Relaxed point defects in Hg2ZnCdSe4 (I-42m)

Each is one defect in a periodic cell, named by the atoms that it adds and removes. Nearby atoms may have rearranged, and its site needn't be the most stable one. Unless it was free, the lattice is the bulk crystal's, which may come from another functional.

One Se vacancy (Cd6Hg12Se23Zn6, charge +2), relaxed in r2SCAN:
47
Lattice="3.0222 -9.0667 -6.0172 3.0222 9.0667 -6.0172 9.0667 -3.0222 6.0172" pbc="T T T"
Hg 6.049 -3.078 -9.109
Hg 5.731 3.403 -8.651
Hg 9.455 -0.318 -8.638
Se 4.424 -4.454 -7.452
Se 7.585 -1.645 -7.427
Se 4.423 1.545 -7.43
Cd 6.427 -5.669 -6.362
Zn 3.074 -2.98 -6.024
Zn 9.068 -3.02 -5.995
Cd 6.069 0.015 -6.001
Cd 12.102 -0.02 -5.958
Zn 9.038 2.996 -5.99
Cd 6.004 6.019 -5.954
Se 13.637 -4.467 -4.587
Se 4.449 -1.562 -4.616
Se 10.457 -1.558 -4.611
Se 7.65 1.577 -4.599
Se 4.449 4.377 -4.61
Se 7.691 -4.396 -4.513
Hg 2.982 0.038 -3.067
Hg 9.036 6 -3.066
Hg 9.159 -6.067 -3.018
Hg 11.997 -2.994 -3.044
Hg 6.023 -2.925 -3.02
Hg 9.062 0.014 -2.951
Hg 6.093 2.993 -3
Se 10.622 -10.644 -1.456
Se 7.535 -7.418 -1.368
Se 4.669 -4.559 -1.376
Se 10.685 -4.619 -1.404
Se 1.459 -1.461 -1.448
Se 7.456 -1.411 -1.389
Se 4.601 1.387 -1.425
Se 10.683 1.44 -1.412
Se 7.458 4.629 -1.408
Zn 11.699 5.651 -0.401
Cd 9.04 -3.049 -0.034
Zn 6.057 0.025 0.01
Zn 12.066 -0.025 -0.018
Cd 9.034 2.994 -0.012
Se 10.713 -7.474 1.371
Se 7.462 -4.631 1.391
Se 4.589 -1.407 1.38
Se 10.636 -1.447 1.359
Se 7.481 1.401 1.415
Hg 9.048 -6.065 2.952
Hg 9.106 -0.045 2.962

One Se vacancy (Cd6Hg12Se23Zn6, charge -2), relaxed in r2SCAN:
47
Lattice="3.0222 -9.0667 -6.0172 3.0222 9.0667 -6.0172 9.0667 -3.0222 6.0172" pbc="T T T"
Hg 6.095 1.752 -10.218
Hg 6.172 -3 -8.781
Se 7.79 -1.381 -7.545
Se 4.587 1.702 -7.453
Se 4.475 -4.531 -7.297
Zn 9.052 -2.859 -6.07
Cd 6.066 -0.012 -6.057
Zn 14.809 -3.157 -6.017
Zn 3.074 2.968 -6.021
Cd 6.218 -5.987 -5.899
Zn 2.998 -3.067 -5.877
Se 4.487 -1.59 -4.553
Se 10.587 -1.592 -4.582
Se 7.677 1.591 -4.587
Se 4.407 4.475 -4.575
Se 13.58 -4.622 -4.494
Se 7.742 -4.281 -4.534
Hg 6.039 -7.856 -3.886
Hg 6.068 3.043 -3.059
Hg 9.118 -0.022 -3.012
Hg 8.966 -6.032 -2.859
Hg 12.183 -2.955 -2.856
Hg 3.019 -0.026 -2.942
Hg 5.925 -3.144 -2.827
Se 4.455 -4.819 -1.494
Se 10.555 -10.659 -1.443
Se 7.494 -1.448 -1.392
Se 4.671 1.436 -1.414
Se 10.665 1.422 -1.365
Se 7.446 4.64 -1.389
Se 7.397 -7.516 -1.345
Se 10.709 -4.647 -1.346
Se 1.377 -1.38 -1.293
Zn 6.034 -5.96 -0.021
Cd 3.102 -3.1 -0.02
Cd 9.068 -3.063 0.043
Zn 6.023 -0.088 0.034
Cd 8.966 2.953 0.022
Cd 9.12 -8.925 0.088
Se 10.675 -1.438 1.435
Se 4.441 -1.323 1.418
Se 7.452 -4.607 1.487
Se 7.389 1.403 1.488
Se 10.817 -7.566 1.603
Hg 5.877 -2.921 2.914
Hg 9.135 -6.085 3.005
Hg 9.076 -0.008 3.033

One Se vacancy (Cd6Hg12Se23Zn6, charge -1, atomic moments summing to 0.6 μB), relaxed in r2SCAN:
47
Lattice="3.0222 -9.0667 -6.0172 3.0222 9.0667 -6.0172 9.0667 -3.0222 6.0172" pbc="T T T"
Hg 6.186 -3.013 -8.785
Se 7.797 -1.376 -7.555
Se 4.623 1.714 -7.52
Se 4.512 -4.55 -7.283
Zn 9.004 -2.897 -6.059
Cd 6.051 -0.013 -6.08
Zn 3.104 2.984 -6.062
Zn 3.015 -3.091 -5.905
Cd 6.203 -6.065 -5.849
Se 4.489 -1.603 -4.577
Se 10.528 -1.607 -4.581
Se 7.639 1.594 -4.59
Se 4.411 4.466 -4.571
Se 13.643 -4.532 -4.476
Se 7.682 -4.334 -4.516
Hg 3.244 -7.097 -4.127
Hg 5.919 -8.179 -3.738
Hg 3.023 -0.033 -2.992
Hg 9.079 -0.002 -3.015
Hg 6.048 3.03 -3.028
Hg 12.144 2.965 -3.007
Hg 8.943 6.106 -3.028
Hg 9.038 -6.029 -2.89
Hg 5.904 -3.121 -2.81
Hg 12.135 -2.93 -2.845
Se 4.42 -4.783 -1.488
Se 10.6 -10.6 -1.426
Se 7.37 -7.458 -1.409
Se 7.484 -1.445 -1.388
Se 4.635 1.405 -1.374
Se 10.664 1.423 -1.376
Se 7.434 4.634 -1.369
Se 10.713 -4.645 -1.339
Se 1.391 -1.376 -1.325
Zn 11.79 5.922 -0.053
Cd 9.021 -8.955 0.05
Zn 5.982 -5.945 -0.022
Cd 3.07 -3.07 -0.002
Cd 9.064 -3.053 0.043
Zn 6.051 -0.07 0.048
Cd 9.034 3.009 0.037
Se 10.704 -1.432 1.399
Se 4.482 -1.324 1.448
Se 10.772 -7.605 1.531
Se 7.447 -4.61 1.475
Se 7.443 1.423 1.47
Hg 9.142 0.022 3.003

One interstitial Se atom (Cd6Hg12Se25Zn6, charge -2), loosely relaxed in r2SCAN:
49
Lattice="3.0222 -9.0667 -6.0172 3.0222 9.0667 -6.0172 9.0667 -3.0222 6.0172" pbc="T T T"
Hg 8.912 -0.136 -8.958
Hg 5.865 -3.388 -8.758
Se 7.538 -1.73 -7.404
Se 4.436 1.637 -7.434
Se 4.789 -4.844 -6.719
Zn 3.234 -8.853 -6.084
Cd 6.037 0.014 -6.053
Cd 5.983 6.005 -6.076
Zn 3.241 -3.164 -5.977
Cd 12.087 0.005 -5.966
Zn 9.072 -2.991 -5.945
Cd 6.849 -6.193 -5.638
Se 13.922 -4.182 -4.783
Se 4.699 -7.572 -4.594
Se 10.531 -1.574 -4.561
Se 4.391 -1.493 -4.62
Se 7.636 1.607 -4.64
Se 4.407 4.463 -4.621
Se 7.881 -4.209 -4.226
Se 12.495 -6.742 -3.647
Hg 2.751 0.152 -3.278
Hg 3.081 -6.115 -3.055
Hg 12.268 -3.106 -3.114
Hg 5.945 -2.907 -3.087
Hg 9.019 -0.008 -3.02
Hg 5.975 3.003 -3.026
Hg 9.365 -6.216 -2.773
Se 4.491 1.258 -1.692
Se 1.455 -1.381 -1.493
Se 10.633 1.452 -1.464
Se 7.427 4.692 -1.485
Se 10.603 -10.686 -1.449
Se 7.448 -7.542 -1.407
Se 4.626 -4.606 -1.444
Se 7.467 -1.442 -1.397
Se 10.851 -4.627 -1.31
Cd 9.118 -3.075 -0.087
Zn 5.891 -0.129 -0.136
Cd 9.083 3.141 -0.07
Zn 6.051 -6.06 -0.048
Zn 12.032 0.024 0.005
Se 6.542 1.931 0.838
Se 7.496 -4.641 1.348
Se 10.424 -1.275 1.301
Se 10.686 -7.478 1.424
Se 4.523 -1.471 1.368
Hg 5.998 -3.066 2.874
Hg 9.081 -6.06 3.004
Hg 8.891 0.138 3.357

One interstitial Hg atom (Cd6Hg13Se24Zn6, charge +2), relaxed in r2SCAN:
49
Lattice="3.0222 -9.0667 -6.0172 3.0222 9.0667 -6.0172 9.0667 -3.0222 6.0172" pbc="T T T"
Hg 6.275 -2.932 -9.278
Hg 9.006 -0.017 -9.03
Se 4.531 1.626 -7.529
Se 7.606 -1.595 -7.43
Se 4.713 -4.215 -7.293
Zn 3.109 3.023 -6.16
Zn 9.098 -2.993 -6.07
Zn 15.085 -3.08 -5.973
Cd 6.036 0.046 -6.037
Cd 12.023 -0.02 -5.952
Cd 6.191 -6.019 -5.903
Zn 3.066 -2.942 -5.916
Se 4.472 -7.642 -4.684
Se 7.673 1.592 -4.654
Se 4.513 4.401 -4.709
Se 13.651 -4.459 -4.591
Se 7.771 -4.415 -4.567
Se 10.444 -1.594 -4.583
Se 4.459 -1.492 -4.556
Hg 3.114 -6.015 -3.074
Hg 6.078 -3.003 -3.084
Hg 6.159 3.056 -3.083
Hg 12.103 -2.935 -3.04
Hg 9.029 0.021 -3
Hg 8.996 -5.957 -2.781
Hg 3.08 -0.138 -2.765
Hg 12.161 -9.057 -1.573
Se 7.503 4.768 -1.561
Se 4.682 -4.604 -1.479
Se 10.795 -4.636 -1.451
Se 4.609 1.551 -1.519
Se 10.48 -10.848 -1.386
Se 7.45 -7.533 -1.425
Se 1.342 -1.476 -1.41
Se 7.465 -1.419 -1.411
Se 10.654 1.438 -1.433
Zn 5.956 0.055 -0.164
Cd 9.089 3.199 -0.184
Zn 6.041 -6.062 -0.059
Cd 9.104 -3.105 -0.145
Cd 3.05 -3.048 -0.1
Se 7.261 1.701 1.188
Se 7.533 -4.668 1.309
Se 10.87 -1.6 1.254
Se 4.542 -1.321 1.279
Se 10.687 -7.482 1.359
Hg 9.057 0.048 1.461
Hg 5.947 -3.061 2.593
Hg 9.068 -6.102 2.953

Hg in place of one Se atom (Cd6Hg13Se23Zn6, charge -2), loosely relaxed in r2SCAN:
48
Lattice="3.0222 -9.0667 -6.0172 3.0222 9.0667 -6.0172 9.0667 -3.0222 6.0172" pbc="T T T"
Hg 6.108 -3.006 -8.837
Hg 6.915 2.613 -8.412
Se 7.736 -1.39 -7.601
Se 4.463 -4.571 -7.348
Se 4.329 1.63 -7.33
Zn 8.967 -2.871 -6.117
Cd 6.012 -0.036 -6.122
Cd 6.146 -6.141 -5.981
Cd 12.154 -0.01 -5.922
Cd 5.882 6.169 -5.862
Hg 3.733 -7.82 -4.707
Se 13.549 -4.644 -4.602
Se 7.684 -4.335 -4.622
Se 4.441 -1.633 -4.614
Se 10.493 -1.63 -4.6
Se 7.663 1.551 -4.636
Se 4.326 4.426 -4.581
Hg 6.465 -7.745 -3.778
Hg 8.821 5.977 -3.212
Hg 12.28 2.65 -3.09
Hg 6.04 2.995 -3.126
Hg 6.029 -3.021 -2.984
Hg 12.183 -2.995 -2.99
Hg 3.006 -0.052 -2.991
Hg 9.074 -0.04 -2.998
Hg 9.015 -5.95 -2.893
Se 10.401 -10.763 -1.548
Se 1.323 -1.538 -1.515
Se 4.684 1.353 -1.497
Se 10.593 1.42 -1.373
Se 7.355 4.6 -1.421
Se 10.728 -4.648 -1.347
Se 7.51 -1.458 -1.347
Se 7.506 -7.457 -1.233
Se 4.778 -4.31 -1.012
Zn 11.731 5.76 -0.305
Zn 5.973 -0.121 0.043
Cd 8.872 2.937 0
Zn 12.04 -6.171 0.086
Cd 9.049 -3.124 0.064
Zn 11.934 -0.072 0.065
Zn 6.159 -5.98 0.156
Se 10.935 -7.78 1.514
Se 10.551 -1.463 1.513
Se 4.418 -1.279 1.524
Se 7.341 1.384 1.486
Se 7.584 -4.69 1.624
Hg 8.953 -0.036 3.112

Hg in place of one Se atom (Cd6Hg13Se23Zn6, charge -1, atomic moments summing to 0.6 μB), loosely relaxed in r2SCAN:
48
Lattice="3.0222 -9.0667 -6.0172 3.0222 9.0667 -6.0172 9.0667 -3.0222 6.0172" pbc="T T T"
Hg 6.189 -3.073 -8.752
Hg 6.024 3.038 -8.717
Se 7.813 -1.407 -7.598
Se 4.477 -4.596 -7.301
Se 4.352 1.486 -7.253
Zn 9.026 -2.889 -6.096
Cd 6.123 -0.13 -6.041
Cd 12.123 -0.037 -5.972
Zn 9.106 2.994 -5.951
Cd 6.233 -6.072 -5.931
Zn 3.045 -3.091 -5.943
Cd 5.98 6.058 -5.921
Hg 3.754 -7.687 -4.743
Se 7.771 -4.349 -4.576
Se 4.477 -1.643 -4.567
Se 10.517 -1.615 -4.582
Se 7.668 1.531 -4.599
Se 4.39 4.416 -4.557
Se 13.623 -4.684 -4.521
Hg 6.453 -7.863 -3.844
Hg 12.037 2.946 -3.06
Hg 6.094 3.001 -3.067
Hg 8.837 6.063 -3.099
Hg 6.068 -3.08 -2.972
Hg 12.138 -3.042 -3.032
Hg 3.044 -0.031 -2.976
Hg 9.091 -0.04 -2.966
Hg 9.054 -6.021 -2.846
Se 10.52 -10.78 -1.469
Se 4.697 1.381 -1.459
Se 10.743 -4.641 -1.351
Se 1.384 -1.507 -1.447
Se 7.511 -1.479 -1.365
Se 10.64 1.403 -1.353
Se 7.424 4.59 -1.374
Se 7.464 -7.523 -1.307
Se 4.665 -4.548 -1.249
Zn 11.751 5.673 -0.205
Cd 9.08 -3.102 0.047
Zn 6.015 -0.121 0.021
Cd 8.941 2.919 0.045
Zn 12.006 -0.048 0.094
Se 4.46 -1.337 1.444
Se 10.68 -7.517 1.455
Se 7.424 -4.608 1.473
Se 10.603 -1.473 1.498
Se 7.372 1.361 1.497
Hg 9 -0.049 3.081

Cd in place of one Se atom (Cd7Hg12Se23Zn6, charge +4), relaxed in r2SCAN:
48
Lattice="3.0222 -9.0667 -6.0172 3.0222 9.0667 -6.0172 9.0667 -3.0222 6.0172" pbc="T T T"
Hg 5.92 -3.402 -9.318
Cd 5.736 -0.284 -8.809
Hg 5.808 3.474 -8.683
Hg 9.496 -0.259 -8.615
Se 4.428 -4.475 -7.467
Se 7.555 -1.62 -7.49
Se 4.516 1.551 -7.421
Cd 6.46 -5.635 -6.35
Zn 3.152 -2.952 -6.04
Zn 9.249 -3.113 -5.873
Cd 6.218 0.015 -5.719
Se 13.565 -4.476 -4.717
Se 10.434 -1.394 -4.66
Se 4.578 4.333 -4.693
Se 4.463 -1.538 -4.595
Se 7.684 -4.317 -4.511
Se 7.728 1.694 -4.519
Hg 9.116 -6.045 -3.105
Hg 3.025 0.122 -3.081
Hg 5.999 -2.875 -2.961
Hg 11.6 -2.843 -2.929
Hg 6.089 2.997 -2.893
Hg 9.019 0.084 -2.849
Se 10.661 -10.644 -1.485
Se 1.531 -1.436 -1.502
Se 10.773 1.517 -1.493
Se 7.514 4.712 -1.461
Se 7.596 -7.39 -1.37
Se 10.672 -4.668 -1.399
Se 4.722 -4.553 -1.355
Se 7.472 -1.392 -1.365
Se 4.612 1.404 -1.392
Zn 11.727 5.607 -0.521
Cd 8.911 2.868 -0.21
Cd 9.177 -9.051 0.003
Zn 6.089 -6.058 0.013
Cd 9.05 -3.051 -0.046
Cd 3.036 -2.992 0.015
Zn 6.069 0.036 0.035
Zn 11.977 0.119 0.035
Se 10.79 -7.462 1.329
Se 10.67 -1.436 1.304
Se 7.491 -4.607 1.383
Se 4.573 -1.36 1.383
Se 7.502 1.407 1.421
Hg 9.174 -5.978 2.845
Hg 6.075 -2.97 2.856
Hg 9.12 -0.087 2.926

Cd in place of one Se atom (Cd7Hg12Se23Zn6, charge -2), relaxed in r2SCAN:
48
Lattice="3.0222 -9.0667 -6.0172 3.0222 9.0667 -6.0172 9.0667 -3.0222 6.0172" pbc="T T T"
Hg 6.2 -2.892 -8.874
Hg 6.797 1.315 -8.559
Se 4.495 -4.453 -7.389
Se 7.769 -1.487 -7.369
Se 4.314 1.577 -7.151
Cd 6.268 -6 -6.025
Zn 9.084 -2.969 -5.995
Zn 2.983 -3.105 -5.916
Cd 5.989 -0.136 -5.885
Cd 3.54 -6.832 -5.177
Se 7.683 1.542 -4.596
Se 4.388 4.497 -4.574
Se 13.637 -4.483 -4.53
Se 7.724 -4.338 -4.513
Se 4.403 -1.694 -4.461
Se 10.556 -1.602 -4.544
Hg 6.216 -7.879 -4.021
Hg 6.11 3.071 -3.126
Hg 9.073 -0.044 -2.964
Hg 12.21 2.858 -3.012
Hg 8.97 -6.063 -2.868
Hg 12.136 -2.956 -2.864
Hg 3.004 0.012 -2.934
Hg 5.963 -3.173 -2.808
Se 10.441 -10.734 -1.522
Se 4.741 1.427 -1.511
Se 7.412 -7.557 -1.357
Se 4.492 -4.809 -1.426
Se 7.493 -1.491 -1.352
Se 1.35 -1.434 -1.386
Se 7.451 4.625 -1.402
Se 10.687 -4.679 -1.342
Se 10.621 1.43 -1.346
Cd 3.041 -3.093 -0.071
Zn 11.877 5.966 -0.094
Zn 6.07 -6.023 -0.014
Zn 6.022 -0.072 0.017
Cd 9 3.028 0.049
Cd 9.079 -9.007 0.054
Cd 9.06 -3.12 0.078
Zn 11.95 0 0.156
Se 4.403 -1.324 1.343
Se 10.872 -7.714 1.529
Se 7.475 -4.707 1.499
Se 10.544 -1.444 1.539
Se 7.396 1.425 1.455
Hg 5.844 -2.972 2.806
Hg 8.966 0.023 3.116

Cd in place of one Se atom (Cd7Hg12Se23Zn6, charge -4), loosely relaxed in r2SCAN:
48
Lattice="3.0222 -9.0667 -6.0172 3.0222 9.0667 -6.0172 9.0667 -3.0222 6.0172" pbc="T T T"
Cd 6.758 0.783 -10.287
Hg 5.955 -2.872 -8.889
Se 4.492 -4.474 -7.331
Se 7.723 -1.636 -7.302
Se 4.346 1.625 -7.193
Cd 5.38 -6.812 -6.018
Cd 6.097 0.005 -6.034
Zn 8.89 -3.181 -5.858
Cd 12.166 -0.077 -5.884
Cd 5.984 6.186 -5.889
Zn 2.944 3.032 -5.841
Se 7.404 -4.761 -4.708
Se 13.869 -4.197 -4.659
Se 10.49 -1.705 -4.574
Se 4.505 -1.646 -4.646
Se 7.67 1.633 -4.576
Se 4.365 4.561 -4.526
Hg 6.046 -8.671 -3.087
Hg 6.076 -3.194 -3.058
Hg 3.165 -0.034 -3.052
Hg 12.063 2.779 -3.135
Hg 8.865 5.922 -3.086
Hg 8.952 -6.06 -3.01
Hg 9.129 0.004 -3.03
Hg 5.978 3.039 -3.002
Hg 12.193 -2.986 -2.922
Hg 3.378 -6.139 -2.849
Se 10.503 -10.631 -1.617
Se 1.437 -1.552 -1.618
Se 7.515 -1.478 -1.477
Se 10.648 -4.608 -1.441
Se 4.613 1.417 -1.356
Se 10.637 1.444 -1.317
Se 7.415 4.591 -1.311
Se 7.588 -7.449 -1.194
Se 4.66 -4.461 -1.176
Zn 6.102 -0.064 -0.063
Zn 12.047 -6.044 -0.039
Cd 9.1 -3.005 0.019
Zn 6.097 -5.994 0.072
Cd 9.168 3.17 0.088
Se 7.457 1.511 1.328
Se 10.785 -7.52 1.409
Se 4.684 -1.371 1.402
Se 7.53 -4.604 1.465
Se 10.575 -1.408 1.557
Hg 8.977 0.215 3.044
Zn 9.424 -2.637 5.3

Cd in place of one Se atom (Cd7Hg12Se23Zn6, charge -1, atomic moments summing to 0.6 μB), relaxed in r2SCAN:
48
Lattice="3.0222 -9.0667 -6.0172 3.0222 9.0667 -6.0172 9.0667 -3.0222 6.0172" pbc="T T T"
Hg 6.221 -2.955 -8.823
Hg 6.612 1.327 -8.7
Se 7.755 -1.408 -7.429
Se 4.477 -4.505 -7.348
Se 4.325 1.5 -7.111
Cd 6.319 -5.971 -6.022
Zn 9.076 -2.895 -6.02
Zn 2.98 -3.067 -5.933
Cd 6.013 -0.176 -5.824
Cd 3.44 -6.746 -5.237
Se 10.559 -1.569 -4.561
Se 7.689 1.541 -4.585
Se 13.62 -4.54 -4.479
Se 7.74 -4.295 -4.532
Se 4.417 4.492 -4.547
Se 4.404 -1.722 -4.438
Hg 6.168 -7.89 -4.082
Hg 6.135 3.055 -3.093
Hg 9.049 -0.058 -2.953
Hg 3.033 0.031 -2.957
Hg 12.161 2.89 -2.962
Hg 8.967 -6.042 -2.882
Hg 12.11 -2.939 -2.889
Hg 5.949 -3.234 -2.794
Se 4.751 1.423 -1.495
Se 10.58 -10.686 -1.403
Se 7.348 -7.543 -1.442
Se 4.459 -4.858 -1.425
Se 10.684 -4.668 -1.369
Se 7.476 -1.511 -1.364
Se 1.424 -1.448 -1.359
Se 7.454 4.655 -1.383
Se 10.622 1.413 -1.341
Zn 11.847 5.793 -0.083
Cd 9.013 -8.943 0.024
Zn 6.062 -6.027 -0.008
Cd 3.106 -3.104 -0.005
Zn 6.029 -0.091 0.017
Cd 8.987 3.014 0.044
Cd 9.066 -3.109 0.056
Zn 12.006 0.032 0.144
Se 4.466 -1.334 1.419
Se 10.818 -7.656 1.491
Se 7.491 -4.696 1.493
Se 10.587 -1.45 1.498
Se 7.384 1.426 1.452
Hg 5.911 -2.983 2.891
Hg 9.012 0.035 3.011

Zn in place of one Se atom (Cd6Hg12Se23Zn7, charge +2), relaxed in r2SCAN:
48
Lattice="3.0222 -9.0667 -6.0172 3.0222 9.0667 -6.0172 9.0667 -3.0222 6.0172" pbc="T T T"
Zn 6.739 0.677 -9.922
Hg 6.071 -3.096 -9.041
Hg 9.142 -0.069 -8.882
Hg 5.978 3.085 -8.888
Se 4.416 -4.472 -7.431
Se 7.596 -1.63 -7.38
Se 4.43 1.555 -7.371
Cd 6.415 -5.684 -6.317
Zn 3.054 -3.02 -5.99
Zn 9.119 -2.998 -5.97
Cd 12.078 -0.004 -5.981
Zn 9.056 3.003 -5.99
Cd 6.015 6.004 -5.98
Cd 6.044 -0.014 -5.935
Se 4.426 -1.596 -4.575
Se 10.477 -1.54 -4.569
Se 7.657 1.576 -4.586
Se 4.465 4.397 -4.578
Se 7.701 -4.367 -4.508
Se 13.686 -4.408 -4.535
Hg 2.989 0.059 -3.062
Hg 9.109 -6.077 -3.003
Hg 6.003 -2.961 -2.968
Hg 6.118 2.988 -2.98
Hg 11.962 -2.971 -2.949
Hg 9.047 0.027 -2.915
Se 10.632 -10.621 -1.453
Se 7.482 -7.454 -1.396
Se 10.666 -4.659 -1.379
Se 4.633 -4.619 -1.39
Se 1.469 -1.45 -1.446
Se 7.447 -1.416 -1.366
Se 4.608 1.397 -1.412
Se 10.686 1.466 -1.392
Se 7.479 4.645 -1.391
Zn 11.772 5.731 -0.368
Cd 9.035 -3.061 -0.02
Zn 6.041 0.016 0.034
Zn 12.073 0.026 0.009
Cd 9.045 3.018 0.006
Se 10.722 -7.531 1.41
Se 7.457 -4.63 1.424
Se 4.545 -1.388 1.405
Se 10.644 -1.44 1.35
Se 7.477 1.422 1.42
Hg 9.108 -0.035 2.944
Hg 9.079 -6.081 2.954
Hg 5.998 -3.022 2.96

Zn in place of one Se atom (Cd6Hg12Se23Zn7, charge -2), relaxed in r2SCAN:
48
Lattice="3.0222 -9.0667 -6.0172 3.0222 9.0667 -6.0172 9.0667 -3.0222 6.0172" pbc="T T T"
Hg 6.155 -2.925 -8.856
Hg 6.388 2.091 -8.803
Se 7.791 -1.371 -7.549
Se 4.534 -4.507 -7.363
Se 4.274 1.497 -7.155
Zn 9.008 -2.886 -6.097
Cd 6.272 -6.166 -6.035
Cd 6.064 -0.121 -5.991
Zn 3.018 -3.148 -5.923
Cd 12.159 -0.016 -5.94
Zn 4.16 -7.579 -5.125
Se 13.659 -4.495 -4.602
Se 7.709 -4.358 -4.622
Se 10.501 -1.6 -4.576
Se 7.686 1.56 -4.626
Se 4.387 4.506 -4.595
Se 4.455 -1.677 -4.54
Hg 6.233 -7.639 -3.581
Hg 6.109 3.089 -3.144
Hg 9.107 -5.984 -2.972
Hg 12.142 -3.002 -2.98
Hg 3.006 -0.034 -2.98
Hg 9.058 -0.02 -2.953
Hg 5.981 -3.179 -2.911
Se 10.441 -10.703 -1.577
Se 4.774 1.373 -1.565
Se 1.331 -1.488 -1.493
Se 7.489 -1.513 -1.378
Se 10.64 1.451 -1.394
Se 7.429 4.661 -1.427
Se 7.559 -7.401 -1.263
Se 4.532 -4.675 -1.315
Se 10.736 -4.668 -1.338
Zn 11.867 5.981 -0.223
Cd 3.008 -2.963 -0.006
Zn 6.016 -0.097 0.001
Cd 8.999 3.037 -0.003
Zn 6.087 -5.954 0.056
Cd 9.075 -3.109 0.061
Zn 11.959 0.024 0.115
Se 4.365 -1.2 1.409
Se 7.432 1.407 1.411
Se 10.879 -7.731 1.515
Se 7.473 -4.624 1.544
Se 10.57 -1.436 1.508
Hg 5.775 -2.911 2.776
Hg 9.222 -6.246 2.872
Hg 9.019 0.031 3.119

Zn in place of one Se atom (Cd6Hg12Se23Zn7, charge -1, atomic moments summing to 0.6 μB), relaxed in r2SCAN:
48
Lattice="3.0222 -9.0667 -6.0172 3.0222 9.0667 -6.0172 9.0667 -3.0222 6.0172" pbc="T T T"
Hg 6.08 2.835 -9.004
Hg 6.169 -3.036 -8.776
Se 7.814 -1.394 -7.606
Se 4.493 -4.595 -7.297
Se 4.396 1.54 -7.295
Zn 9.036 -2.879 -6.111
Cd 6.117 -0.106 -6.057
Cd 6.281 -6.071 -5.953
Cd 5.995 6.048 -5.982
Zn 3.045 -3.086 -5.947
Zn 4.019 -7.659 -4.816
Se 7.761 -4.333 -4.583
Se 4.483 -1.632 -4.581
Se 10.529 -1.598 -4.603
Se 7.675 1.555 -4.622
Se 4.394 4.445 -4.569
Se 13.652 -4.612 -4.533
Hg 6.401 -7.907 -3.835
Hg 6.107 3.037 -3.088
Hg 8.885 6.103 -3.087
Hg 12.153 -3.007 -3.022
Hg 3.035 -0.039 -2.979
Hg 9.096 -0.024 -2.995
Hg 12.038 2.991 -3.045
Hg 9.086 -6.004 -2.895
Hg 6.027 -3.097 -2.948
Se 10.558 -10.73 -1.467
Se 4.718 1.387 -1.485
Se 7.465 -7.484 -1.364
Se 4.568 -4.629 -1.356
Se 10.753 -4.632 -1.369
Se 1.373 -1.466 -1.436
Se 7.517 -1.48 -1.397
Se 10.64 1.417 -1.37
Se 7.441 4.614 -1.39
Zn 11.868 5.856 -0.093
Cd 9.094 -9.07 0.008
Zn 6.056 -6.031 0.005
Cd 9.088 -3.093 0.031
Zn 6.037 -0.112 -0.004
Cd 8.982 2.968 0.037
Zn 12.035 -0.026 0.064
Se 10.652 -7.487 1.447
Se 7.416 -4.597 1.439
Se 4.48 -1.346 1.406
Se 10.63 -1.464 1.466
Se 7.402 1.377 1.462
Hg 9.036 -0.032 3.049

One interstitial Zn atom (Cd12Hg24Se48Zn13, charge +2), relaxed in r2SCAN:
97
Lattice="-9.0667 -9.0667 -6.0172 9.0667 -9.0667 -6.0172 6.0445 -6.0445 12.0343" pbc="T T T"
Se 1.406 -16.669 -10.617
Hg -0.038 -15.1 -8.978
Se 1.6 -19.704 -7.381
Se -4.426 -13.677 -7.446
Se 1.587 -13.687 -7.419
Zn 2.958 -15.112 -5.995
Zn 6.039 -15.106 -6.002
Cd -6.001 -12.118 -6.027
Cd -0.037 -12.107 -6.024
Cd 6.041 -11.924 -6.004
Se 4.421 -19.763 -4.582
Se 1.579 -16.543 -4.595
Se -1.612 -13.696 -4.615
Se 4.5 -13.702 -4.6
Se -4.393 -10.509 -4.62
Se 1.603 -10.51 -4.649
Se 7.665 -10.449 -4.566
Se -1.546 -7.68 -4.632
Se 4.427 -7.61 -4.607
Hg -3.051 -6.047 -3.263
Hg -6.203 -9.274 -3.206
Hg 2.95 -18.186 -3.019
Hg -0.061 -15.148 -3.026
Hg -3.023 -12.15 -2.986
Hg 9.103 -12.066 -3.006
Hg 0.041 -9.084 -3.006
Hg 6.03 -8.999 -3.036
Hg 3.033 -6.035 -2.972
Hg 2.86 -11.894 -2.81
Hg 6.041 -15.119 -2.73
Se 4.61 -22.73 -1.398
Se 4.552 -16.776 -1.381
Se 1.411 -13.574 -1.412
Se 7.518 -13.454 -1.372
Se -1.394 -10.705 -1.442
Se 4.665 -10.632 -1.402
Se 1.43 -7.472 -1.408
Se 7.451 -7.469 -1.399
Se -4.573 -7.448 -1.394
Se -1.497 -4.63 -1.41
Zn 6.022 -24.148 -0.002
Cd 3.015 -21.138 0.015
Zn 6.04 -18.131 0.035
Cd 3.012 -15.134 0.041
Cd 9.067 -15.11 0.032
Zn -0.009 -12.135 0.003
Zn 6.035 -12.084 0.038
Cd -3.018 -9.223 -0.001
Cd 3.057 -9.027 0.01
Cd 9.03 -9.044 0.016
Zn 0.047 -6.026 -0.009
Zn 6.032 -6.036 -0.011
Se 4.625 -19.569 1.42
Se 1.402 -16.725 1.421
Se 7.452 -16.687 1.411
Se -1.417 -13.563 1.408
Se 4.618 -13.527 1.41
Se 10.651 -13.5 1.41
Se 1.432 -10.663 1.366
Se 7.463 -10.658 1.42
Se 4.652 -7.475 1.416
Se -1.474 -7.447 1.41
Se 1.43 -4.601 1.408
Hg 3.048 -6.05 2.947
Hg 3.037 -18.122 2.981
Hg 9.007 -18.093 3.04
Hg 0.026 -15.128 3.039
Hg 6.04 -15.103 3.035
Hg 12.073 -15.049 3.035
Hg -3.016 -12.153 2.964
Hg 3.036 -12.098 2.98
Hg 9.047 -12.09 3.008
Hg 6.052 -9.081 3.033
Hg 0.157 -9.284 3.188
Se 4.439 -16.538 4.604
Se 10.462 -16.496 4.589
Se 1.595 -13.664 4.601
Se 7.632 -13.675 4.612
Se -1.658 -10.519 4.607
Se 4.422 -10.49 4.593
Se 10.467 -10.513 4.625
Se 7.629 -7.654 4.628
Se 1.597 -7.596 4.59
Se 4.424 -4.468 4.599
Zn 3.028 -15.091 5.986
Zn 9.068 -15.074 6.018
Cd -0.019 -12.096 5.996
Cd 6.027 -12.072 5.976
Zn 3.005 -9.066 5.987
Zn 9.055 -9.087 6.025
Cd 6.024 -6.052 5.999
Zn 3.032 -3.048 6.021
Se 7.634 -10.53 7.429
Se 1.525 -10.432 7.397
Se 4.379 -7.615 7.422
Hg 6.201 -8.844 8.833
Se 7.469 -7.479 10.671
